Relaxed point defects in Sr2ZnO3 (Immm)

Each is one defect in a periodic cell, named by the atoms that it adds and removes. Nearby atoms may have rearranged, and its site needn't be the most stable one. Unless it was free, the lattice is the bulk crystal's, which may come from another functional.

Sr in place of one O atom (O26Sr19Zn9, charge +3, atomic moments summing to 0.6 μB), loosely relaxed in r2SCAN:
54
Lattice="-6.4711 -5.9656 -5.2176 -6.4711 -5.9656 5.2176 -6.4711 5.9656 -5.2176" pbc="T T T"
Sr -14.917 -1.961 -8.648
Zn -12.947 -0.006 -7.169
O -13.009 -2.147 -6.991
O -10.952 -0.005 -6.839
Sr -11.026 -2.073 -5.298
O -6.556 -0.001 -5.254
Sr -14.501 -5.97 -5.161
O -8.61 -5.971 -5.156
Sr -14.871 -1.989 -5.211
Zn -6.468 -1.956 -5.186
Zn -6.467 1.954 -5.185
O -8.378 -2.169 -5.134
O -8.38 2.161 -5.133
Zn -6.768 -5.971 -4.708
O -10.907 -4.119 -3.61
O -12.921 -2.074 -3.622
O -15.051 -7.883 -3.493
O -15.055 -4.056 -3.495
Zn -13.026 -4.014 -3.543
Sr -8.447 -0.004 -3.469
Sr -4.481 -0.003 -3.488
O -12.936 -5.967 -3.389
Sr -8.444 -4.014 -3.432
Sr -4.544 -3.791 -3.38
Zn -12.927 -0.004 -3.449
Sr -4.541 3.781 -3.38
O -10.983 -0.005 -3.123
Sr -11.028 -9.441 -1.998
Sr -11.028 -2.498 -1.998
O -6.539 -3.826 -1.773
O -4.376 -1.961 -1.768
Zn -6.479 -1.937 -1.766
O -6.469 -0.003 -1.847
Zn -6.479 1.93 -1.766
O -4.375 1.954 -1.767
Sr -14.91 -5.968 -1.733
Sr -11.034 -5.97 -1.743
O -8.505 -5.97 -1.662
Sr -14.794 -1.924 -1.72
O -8.732 -1.811 -1.575
O -8.732 1.802 -1.575
Sr -10.771 -0.006 -0.794
O -12.498 -10.313 -0.238
O -12.501 -1.633 -0.235
Sr -4.556 -3.902 -0.082
Sr -4.498 -0.003 -0.055
O -10.994 -7.928 0.007
O -10.991 -4.012 0.007
Sr -8.398 -3.985 0.007
O -6.449 -3.9 1.596
O -4.439 -1.853 1.608
Zn -6.553 -1.957 1.677
O -8.426 -5.971 1.798
Sr -8.321 -4.051 3.497

Zn in place of one O atom (O26Sr18Zn10, charge +2), loosely relaxed in r2SCAN:
54
Lattice="-6.4711 -5.9656 -5.2176 -6.4711 -5.9656 5.2176 -6.4711 5.9656 -5.2176" pbc="T T T"
Sr -14.887 -1.946 -8.69
O -12.911 -1.964 -7.138
Zn -12.895 -0.001 -6.98
O -14.954 -3.934 -6.881
O -10.868 -0.003 -6.748
Sr -10.98 -2.083 -5.319
O -8.674 -5.966 -5.15
Zn -6.5 -1.98 -5.183
Sr -14.837 -1.936 -5.226
Zn -6.499 1.979 -5.183
O -8.462 -2.076 -5.12
O -8.462 2.075 -5.117
O -12.84 -1.963 -3.681
O -10.92 -7.863 -3.537
O -12.953 -5.967 -3.525
O -10.919 -4.07 -3.531
Zn -12.96 -3.971 -3.535
Sr -8.412 -4.02 -3.478
Sr -4.487 -3.893 -3.472
Sr -4.527 0.001 -3.498
Sr -4.487 3.887 -3.475
O -14.942 -7.995 -3.408
O -14.941 -3.935 -3.412
Sr -8.479 -0.002 -3.42
Zn -12.905 -0.001 -3.327
O -11.002 0 -2.574
Sr -10.943 -9.548 -1.878
O -6.441 -4.003 -1.919
Sr -10.946 -2.378 -1.876
O -6.495 -0.001 -1.898
Sr -14.878 -5.964 -1.753
Sr -11.039 -5.974 -1.753
Sr -14.888 -1.995 -1.77
Zn -6.482 -2.013 -1.813
Zn -6.481 2.011 -1.813
O -8.515 -5.962 -1.665
O -8.485 -2.037 -1.666
O -4.448 -1.993 -1.747
O -4.447 1.992 -1.745
Zn -10.972 -0.001 -0.558
O -12.794 -10.096 -0.158
O -12.795 -1.837 -0.155
O -13.002 -5.966 -0.068
Sr -4.506 -3.887 -0.104
Sr -4.579 0 -0.052
O -10.969 -3.997 0.044
Sr -8.364 -4.03 -0.002
Sr -8.201 -0.002 -0.021
Zn -0.335 -0.001 -0.019
O -10.97 -7.937 0.052
O -6.367 -4.004 1.536
Zn -6.489 -1.996 1.683
O -8.47 -5.968 1.881
Sr -8.417 -3.975 3.446

Zn in place of one O atom (O26Sr18Zn10, charge +4), relaxed in r2SCAN:
54
Lattice="-6.4711 -5.9656 -5.2176 -6.4711 -5.9656 5.2176 -6.4711 5.9656 -5.2176" pbc="T T T"
Sr -14.968 -1.976 -8.573
O -12.914 -1.94 -7.167
Zn -12.93 -3.952 -6.975
Zn -12.9 0 -6.991
O -10.908 -3.961 -6.92
O -14.926 -3.91 -6.808
O -10.816 -0.001 -6.836
Sr -10.954 -2.049 -5.298
Sr -14.865 -1.934 -5.178
Zn -6.457 -1.94 -5.155
Zn -6.456 1.931 -5.155
O -8.336 -2.209 -5.085
O -8.331 2.211 -5.088
O -8.669 -5.969 -4.986
Zn -6.868 -5.963 -4.617
O -13.039 -5.969 -3.69
O -12.823 -1.881 -3.667
Zn -12.986 -3.972 -3.573
O -10.991 -7.877 -3.518
O -10.994 -4.056 -3.517
Sr -8.366 -0.001 -3.471
Sr -4.542 -0.004 -3.466
O -14.947 -8.044 -3.386
Sr -8.502 -3.992 -3.357
O -14.944 -3.891 -3.386
Sr -4.458 -3.848 -3.417
Sr -4.46 3.845 -3.41
O -10.723 0 -2.759
O -6.442 -4.027 -1.963
Sr -10.834 -9.528 -1.868
Sr -10.838 -2.403 -1.864
O -6.507 -0.003 -1.89
Sr -14.825 -5.969 -1.829
Sr -11.082 -5.967 -1.781
Zn -6.459 -2.017 -1.762
O -4.434 -2.01 -1.706
Sr -14.844 -1.939 -1.708
O -8.556 -5.966 -1.603
O -8.458 -2.06 -1.593
Zn -11.922 0.003 -1.362
O -12.431 -10.465 -0.222
O -12.412 -1.453 -0.207
O -13.02 -5.969 -0.138
Sr -4.48 -3.919 -0.084
Sr -8.327 -0.003 -0.12
Sr -8.396 -4.033 0.038
Sr -4.608 -0.002 -0.044
O -11.011 -7.965 0.061
O -11.012 -3.969 0.063
O -6.351 -4.084 1.54
Zn -6.593 -5.965 1.615
Zn -6.515 -1.998 1.643
O -8.56 -5.964 1.885
Sr -8.373 -4.027 3.515

Zn in place of one O atom (O26Sr18Zn10, charge -4), relaxed in r2SCAN:
54
Lattice="-6.4711 -5.9656 -5.2176 -6.4711 -5.9656 5.2176 -6.4711 5.9656 -5.2176" pbc="T T T"
O -11.074 0.004 -6.969
O -12.938 -2.215 -6.824
Zn -12.924 -4.22 -6.47
O -6.478 -3.822 -5.16
O -8.668 -1.928 -5.231
O -8.655 1.923 -5.229
O -6.464 3.831 -5.151
Sr -14.821 -2.157 -5.148
Sr -11.061 -2.141 -5.149
O -6.474 -0.004 -5.054
Zn -12.942 -5.934 -4.351
O -15.309 -7.875 -3.483
O -10.55 -7.857 -3.491
O -15.319 -4.076 -3.481
O -10.575 -4.062 -3.472
O -11.004 0.006 -3.509
Sr -8.42 -0.001 -3.539
Sr -4.525 -0.009 -3.541
Sr -8.241 -3.718 -3.417
Sr -4.708 -3.717 -3.423
O -12.938 -2.045 -3.445
Sr -8.228 3.715 -3.417
Sr -4.699 3.719 -3.413
Zn -13.011 -7.929 -3.18
Zn -12.908 -3.987 -3.13
O -6.473 -0.009 -2.093
O -8.338 -5.963 -1.754
Sr -14.825 -9.83 -1.734
Sr -11.072 -9.801 -1.743
Sr -15.088 -5.957 -1.748
Sr -10.8 -5.982 -1.749
Zn -6.47 -5.957 -1.686
Sr -14.809 -2.115 -1.73
Sr -11.067 -2.097 -1.724
O -8.67 -1.897 -1.707
O -4.268 -1.899 -1.713
O -8.663 1.894 -1.714
O -4.283 1.888 -1.708
O -6.473 -3.75 -1.613
Zn -6.485 -1.753 -1.234
Zn -12.964 -7.799 -0.516
Zn -12.928 -4.132 -0.5
O -11.107 0.011 -0.169
O -1.834 0.002 -0.18
Sr -8.87 0.006 -0.101
Sr -4.071 -0.022 -0.09
O -10.748 -7.893 -0.019
O -10.757 -4.042 -0.006
Sr -8.361 -3.843 0.057
Sr -4.587 -3.815 0.065
O -8.41 -5.969 1.709
Zn -6.471 -5.962 1.722
O -6.477 -3.913 1.759
Zn -6.471 -5.954 5.187

Zn in place of one O atom (O26Sr18Zn10, charge +3, atomic moments summing to 0.6 μB), relaxed in r2SCAN:
54
Lattice="-6.4711 -5.9656 -5.2176 -6.4711 -5.9656 5.2176 -6.4711 5.9656 -5.2176" pbc="T T T"
Sr -14.936 -1.946 -8.573
Zn -12.878 0 -7.121
Zn -12.927 -3.967 -6.953
O -12.909 -1.986 -7.003
O -10.884 -3.974 -6.94
O -14.941 -3.934 -6.829
O -10.776 -0.001 -6.806
Sr -10.955 -2.055 -5.304
Zn -6.456 -1.955 -5.169
Sr -14.855 -1.934 -5.191
Zn -6.457 1.949 -5.166
O -8.606 -5.966 -5.064
O -8.34 -2.199 -5.077
O -8.34 2.196 -5.075
Zn -6.773 -5.965 -4.477
O -13.03 -5.967 -3.703
O -12.818 -1.89 -3.667
Zn -12.987 -3.971 -3.584
O -10.98 -7.868 -3.524
O -10.982 -4.064 -3.524
Sr -8.38 -0.003 -3.466
Sr -4.527 -0.001 -3.472
O -14.96 -8.024 -3.406
Sr -8.467 -4.021 -3.355
O -14.958 -3.908 -3.406
Sr -4.494 -3.856 -3.406
Sr -4.495 3.853 -3.406
O -10.749 0 -2.708
Sr -10.838 -9.541 -1.88
Sr -10.841 -2.391 -1.879
O -6.499 -0.003 -1.877
Sr -14.82 -5.967 -1.826
Sr -11.085 -5.967 -1.781
O -6.438 -3.98 -1.786
Zn -6.457 -2.002 -1.738
O -4.411 -1.994 -1.725
Sr -14.823 -1.918 -1.697
O -8.616 -5.966 -1.607
O -8.473 -2.035 -1.612
Zn -12.02 0.001 -1.348
O -12.523 -10.4 -0.314
O -12.52 -1.528 -0.311
O -13.012 -5.968 -0.137
Sr -4.482 -3.912 -0.087
Sr -8.335 -0.002 -0.119
Sr -8.385 -4.033 0.027
Sr -4.562 -0.002 -0.048
O -11.008 -7.971 0.069
O -11.011 -3.962 0.069
O -6.347 -4.075 1.548
Zn -6.581 -5.965 1.596
Zn -6.516 -1.996 1.634
O -8.546 -5.967 1.85
Sr -8.355 -4.05 3.518

Zn in place of one O atom (O26Sr18Zn10, charge -1, atomic moments summing to 0.5 μB), loosely relaxed in r2SCAN:
54
Lattice="-6.4711 -5.9656 -5.2176 -6.4711 -5.9656 5.2176 -6.4711 5.9656 -5.2176" pbc="T T T"
O -12.942 -2.044 -7.056
O -15.081 -3.978 -6.953
O -10.805 -3.978 -6.952
Zn -12.94 0.001 -6.986
O -10.978 -0.009 -6.867
Zn -12.943 -4.031 -6.769
Sr -8.59 0.036 -6.81
O -17.471 -5.951 -5.216
O -8.413 -5.951 -5.22
Sr -14.865 -2.039 -5.243
Sr -11.019 -2.038 -5.241
O -8.549 -1.948 -5.191
O -8.558 1.988 -5.164
Zn -12.946 -3.908 -3.747
Sr -8.369 -3.882 -3.516
Sr -4.574 -3.882 -3.515
O -12.943 -2 -3.535
Zn -12.944 -0.029 -3.498
O -10.935 -0.009 -3.48
Sr -8.416 -0.009 -3.456
Sr -4.531 -0.009 -3.455
Sr -8.385 3.933 -3.487
Sr -4.56 3.93 -3.487
O -15.023 -7.788 -3.375
O -10.871 -7.767 -3.368
Zn -12.916 -6.17 -3.368
O -15.043 -4.042 -3.432
O -10.844 -4.045 -3.429
O -6.472 -3.951 -1.898
O -6.472 0.008 -1.947
Sr -14.831 -9.851 -1.804
Sr -11.056 -9.847 -1.804
Sr -14.831 -2.034 -1.778
Sr -11.056 -2.034 -1.779
O -8.647 -1.982 -1.763
O -4.299 -1.98 -1.762
O -8.431 -5.977 -1.654
Sr -10.814 -5.927 -1.576
Zn -6.475 -1.934 -1.389
O -12.942 -9.84 -0.096
Zn -12.944 -7.888 -0.059
Sr -8.423 -3.992 -0.077
Sr -4.526 -3.985 -0.073
Sr -8.577 0.005 -0.135
Sr -4.362 0.005 -0.142
Zn -12.942 -11.908 -0.017
O -10.865 -7.913 0.029
O -12.944 -5.945 -0.016
Zn -12.944 -4.005 -0.007
O -12.943 -2.054 -0.04
O -10.858 -3.977 0.056
Zn -6.493 -2.26 1.078
O -8.483 -5.977 1.736
O -6.473 -4.04 1.693

One O vacancy (O56Sr38Zn19, charge +2), relaxed in r2SCAN:
113
Lattice="-12.9423 0 0 -6.4711 -9.9427 5.2176 0 11.9312 6.9568" pbc="T T T"
Zn -12.942 0.001 0.009
O -10.911 0.002 0.001
Zn -6.471 -2.077 1.733
Sr -10.995 -1.979 1.738
Sr -1.947 -1.979 1.738
O -8.303 -1.741 1.738
O -4.639 -1.74 1.741
O -8.302 1.74 1.738
O -4.64 1.741 1.74
Sr -10.994 1.98 1.742
Sr -1.949 1.981 1.741
Zn -6.471 2.078 1.739
Zn -12.942 -3.958 3.443
O -12.942 -1.987 3.425
O -12.942 1.986 3.431
O -12.942 -5.934 3.481
O -15.003 -3.958 3.47
O -10.881 -3.958 3.472
Sr -8.4 -4.025 3.511
Sr -4.542 -4.026 3.511
O -14.974 -0.001 3.48
Zn -12.942 0.002 3.467
O -10.91 -0.001 3.483
Zn -12.942 3.964 3.452
O -10.881 3.95 3.457
Sr -8.407 4.023 3.513
Sr -4.535 4.022 3.513
O -2.061 3.95 3.454
O -12.942 5.933 3.481
Sr -8.486 0 3.595
Sr -4.455 0 3.596
O -6.471 -0.001 5.148
O -8.502 -9.941 5.216
O -17.352 -5.983 5.226
O -8.533 -5.983 5.223
Zn -6.471 -5.984 5.243
Sr -14.87 -5.914 5.184
Sr -11.014 -5.913 5.185
O -6.471 -4.008 5.213
Sr -14.874 -1.996 5.229
Sr -11.01 -1.997 5.229
O -8.5 -2.007 5.221
Zn -6.471 -2.004 5.214
O -4.442 -2.006 5.223
Sr -14.87 2.006 5.226
Sr -11.014 2.006 5.226
O -8.511 1.996 5.22
Zn -6.471 1.996 5.203
O -4.432 1.996 5.224
O -6.471 3.982 5.211
Sr -11.012 5.964 5.218
O -8.507 5.966 5.218
Zn -6.471 5.969 5.216
O -4.435 5.966 5.22
Sr -1.93 5.964 5.218
O -6.471 7.952 5.226
O -6.471 -7.954 5.271
O -14.983 0.004 6.948
Sr -8.407 7.909 6.924
Sr -4.535 7.909 6.924
O -12.943 -5.935 6.957
Sr -17.47 -3.983 6.969
O -14.974 -3.98 6.957
Zn -12.942 -3.953 6.973
O -10.911 -3.98 6.96
Sr -8.415 -3.982 6.969
O -12.942 -1.978 6.952
Zn -12.942 0.007 6.954
O -10.901 0.004 6.95
Sr -8.408 0.002 6.981
Sr -4.534 0.001 6.981
O -12.942 1.993 6.963
O -14.966 3.985 6.951
Zn -12.942 3.992 6.959
O -10.918 3.985 6.954
Sr -8.413 3.965 6.966
Sr -4.529 3.965 6.966
O -12.942 5.995 6.952
Zn -12.942 7.966 6.978
O -10.882 7.979 6.982
O -2.06 7.979 6.979
O -12.942 9.946 7.004
O -17.391 -1.998 8.703
Sr -14.887 -1.975 8.69
Sr -10.998 -1.976 8.69
O -8.494 -1.998 8.7
Zn -6.471 -2.007 8.692
O -6.471 -0.006 8.693
O -17.373 1.984 8.71
Sr -14.88 1.988 8.673
Sr -11.004 1.987 8.674
O -8.512 1.984 8.706
Zn -6.471 1.98 8.708
O -6.471 3.967 8.707
Zn -6.471 5.943 8.689
Sr -14.886 5.97 8.684
Sr -10.999 5.969 8.684
O -8.503 5.969 8.696
O -4.439 5.969 8.698
O -6.471 7.924 8.697
Sr -17.486 -0.019 10.429
O -14.983 -0.007 10.43
Zn -12.942 -0.005 10.446
O -10.902 -0.007 10.433
Sr -8.399 -0.018 10.429
Sr -17.48 3.985 10.426
O -14.971 3.995 10.432
Zn -12.942 3.992 10.441
O -10.914 3.996 10.435
Sr -8.405 3.985 10.426
O -12.942 1.99 10.507
Sr -14.958 1.989 12.058
Sr -10.926 1.989 12.059

One interstitial O atom (O58Sr38Zn19, charge -2), relaxed in r2SCAN:
115
Lattice="-12.9423 0 0 -6.4711 -9.9427 5.2176 0 11.9312 6.9568" pbc="T T T"
O -8.522 -1.964 1.738
Zn -6.471 -1.972 1.734
O -4.419 -1.964 1.741
Sr -11.123 -1.818 1.744
Sr -1.819 -1.818 1.743
O -12.942 0.007 1.743
O -6.471 0.003 1.737
Sr -11.121 1.827 1.738
Sr -1.82 1.828 1.737
O -8.522 1.969 1.737
Zn -6.471 1.979 1.735
O -4.419 1.969 1.74
O -12.941 -5.933 3.511
O -14.99 -3.961 3.459
O -10.893 -3.961 3.462
Sr -8.43 -3.948 3.467
Sr -4.511 -3.948 3.467
Sr -8.39 -0.001 3.491
Sr -4.551 -0.002 3.491
Sr -8.434 3.949 3.456
Sr -4.507 3.949 3.456
O -10.906 3.968 3.469
O -2.036 3.967 3.466
O -12.942 5.958 3.496
Zn -12.942 -3.96 3.553
Zn -12.944 0.001 3.623
Zn -12.942 3.963 3.552
O -10.78 -0.002 3.68
O -2.162 -0.002 3.678
O -12.942 -2.027 3.754
O -12.942 2.028 3.757
O -6.471 -7.906 4.94
Zn -6.471 -5.971 5.139
O -17.365 -5.974 5.237
Sr -14.902 -5.987 5.226
Sr -10.981 -5.987 5.226
O -8.519 -5.974 5.235
O -6.471 -4.002 5.181
Zn -6.471 -2.006 5.238
O -6.47 -0.002 5.208
O -8.475 2.011 5.231
Zn -6.47 2.003 5.221
O -4.466 2.012 5.234
O -6.47 4.009 5.162
Sr -11.007 5.966 5.219
O -8.532 5.968 5.216
Zn -6.471 5.97 5.214
O -4.409 5.969 5.219
Sr -1.934 5.967 5.219
Sr -14.901 -1.982 5.266
Sr -10.983 -1.982 5.266
O -8.477 -2.016 5.252
O -4.464 -2.016 5.255
Sr -14.897 1.968 5.265
Sr -10.986 1.967 5.265
O -6.471 7.93 5.266
O -12.942 9.909 6.69
O -12.942 -5.984 6.95
Sr -8.41 -0.004 6.937
Sr -4.531 -0.004 6.938
Sr -8.413 4.002 6.929
Sr -4.528 4.001 6.929
O -12.941 5.974 6.944
Zn -12.941 7.971 6.892
Sr -17.485 -4.032 6.957
O -14.984 -4.004 6.964
Zn -12.942 -3.992 6.967
O -10.9 -4.003 6.967
Sr -8.398 -4.032 6.956
O -14.973 -0.008 7.019
Zn -12.942 -0.011 7.002
O -10.91 -0.008 7.021
O -14.976 3.994 6.965
Zn -12.941 3.976 6.973
O -10.908 3.994 6.968
O -10.907 7.966 6.97
Sr -8.435 7.988 6.977
Sr -4.506 7.987 6.977
O -2.034 7.965 6.967
O -12.942 -2.009 7.069
O -12.941 1.988 7.063
O -6.471 0.001 8.593
O -8.501 1.999 8.629
Zn -6.471 2.002 8.638
O -4.44 2 8.632
O -6.471 4.001 8.577
O -17.379 -2.003 8.689
Sr -14.885 -2.008 8.72
Sr -10.999 -2.009 8.72
O -8.504 -2.004 8.686
Zn -6.471 -1.988 8.685
Sr -14.881 1.995 8.716
Sr -11.002 1.994 8.717
Sr -14.869 6.024 8.697
Sr -11.015 6.023 8.697
O -8.512 5.996 8.685
Zn -6.471 5.984 8.674
O -4.43 5.996 8.688
O -6.471 7.979 8.694
Sr -17.461 0.025 10.391
O -14.948 -0.019 10.418
Zn -12.942 -0.012 10.427
O -10.935 -0.019 10.421
Sr -8.422 0.026 10.39
O -12.942 1.993 10.444
Sr -17.456 3.975 10.385
O -14.947 4.009 10.4
Zn -12.941 3.999 10.421
O -10.936 4.008 10.403
Sr -8.427 3.976 10.385
O -17.253 1.998 11.976
O -8.631 1.997 11.974
Zn -6.47 1.998 12.038
Sr -14.863 1.995 12.161
Sr -11.021 1.995 12.161

One Zn vacancy (O57Sr38Zn18, charge -2), relaxed in r2SCAN:
113
Lattice="-12.9423 0 0 -6.4711 -9.9427 5.2176 0 11.9312 6.9568" pbc="T T T"
O -10.62 0 0.001
Sr -8.312 0 -0.001
Sr -4.631 0 -0.001
Sr -11.037 -1.894 1.65
Sr -11.039 1.895 1.642
Sr -1.904 1.896 1.643
Sr -1.906 -1.893 1.65
O -8.48 -2.005 1.756
Zn -6.471 -2.008 1.804
O -4.462 -2.005 1.76
O -6.471 -0.001 1.849
O -8.477 2.007 1.758
Zn -6.471 2.003 1.792
O -4.466 2.007 1.761
O -12.942 -5.937 3.433
Zn -12.942 -3.948 3.438
O -14.967 -3.955 3.478
O -10.917 -3.955 3.481
Sr -8.435 -3.998 3.478
Sr -4.508 -3.998 3.478
O -12.942 -1.959 3.474
O -14.986 0.004 3.498
Zn -12.942 0.005 3.509
O -10.899 0.004 3.501
Sr -8.418 -0.004 3.483
Sr -4.524 -0.004 3.484
O -12.942 1.974 3.461
Zn -12.942 3.964 3.46
O -10.915 3.973 3.49
Sr -8.426 3.971 3.474
Sr -4.516 3.97 3.474
O -2.028 3.972 3.487
O -6.471 -7.805 5.209
Sr -14.859 -5.968 5.213
Sr -11.026 -5.968 5.213
O -17.277 -5.918 5.223
O -8.608 -5.918 5.22
Zn -6.471 -5.931 5.211
O -6.471 -3.993 5.223
Sr -14.883 -1.995 5.197
Sr -11.002 -1.995 5.197
O -8.5 -1.999 5.221
Zn -6.471 -1.997 5.227
O -4.442 -1.999 5.225
Sr -14.884 1.993 5.192
Sr -11.001 1.993 5.193
O -8.508 1.986 5.219
Zn -6.471 1.98 5.228
O -4.434 1.987 5.222
O -6.471 3.964 5.229
O -8.51 5.946 5.202
Zn -6.471 5.946 5.192
O -4.433 5.947 5.205
Sr -10.996 5.992 5.218
Sr -1.947 5.992 5.217
O -6.471 7.921 5.184
O -6.471 -0.006 5.259
O -12.942 -1.976 6.942
Zn -12.943 0.008 6.944
O -12.942 1.995 6.912
O -14.971 3.988 6.95
Zn -12.943 3.986 6.945
O -12.943 5.981 6.948
O -12.942 -5.933 6.988
Sr -17.467 -4.003 6.956
O -14.981 -3.958 6.97
Zn -12.942 -3.958 6.982
O -10.904 -3.958 6.973
Sr -8.418 -4.003 6.956
O -14.979 0.002 6.952
O -10.906 0.002 6.955
Sr -8.413 -0.004 6.98
Sr -4.53 -0.005 6.98
O -10.914 3.988 6.953
Sr -8.412 3.984 6.976
Sr -4.531 3.983 6.976
Zn -12.943 7.92 6.961
O -10.806 7.907 6.955
O -2.137 7.907 6.952
Sr -8.388 7.957 6.96
Sr -4.555 7.956 6.96
O -12.943 9.793 6.962
O -6.471 -3.977 8.694
O -17.386 -1.983 8.688
Sr -14.897 -1.982 8.699
Sr -10.988 -1.982 8.699
O -8.499 -1.984 8.684
Zn -6.471 -1.975 8.714
O -6.472 0.015 8.709
Sr -14.889 1.993 8.689
Sr -10.996 1.992 8.689
O -8.515 1.985 8.673
Zn -6.471 1.983 8.663
O -4.428 1.985 8.676
O -6.472 3.947 8.696
O -8.496 5.943 8.694
Zn -6.471 5.936 8.736
O -4.446 5.943 8.697
Sr -14.906 5.987 8.695
Sr -10.979 5.986 8.696
O -6.471 7.925 8.739
O -12.943 1.99 10.323
O -14.948 -0.018 10.413
Zn -12.943 -0.014 10.38
O -10.937 -0.018 10.416
O -14.951 3.994 10.414
Zn -12.943 3.997 10.369
O -10.934 3.994 10.418
Sr -17.51 0.093 10.53
Sr -8.375 0.093 10.53
Sr -17.507 3.882 10.522
Sr -8.377 3.882 10.522
O -8.794 1.989 12.173
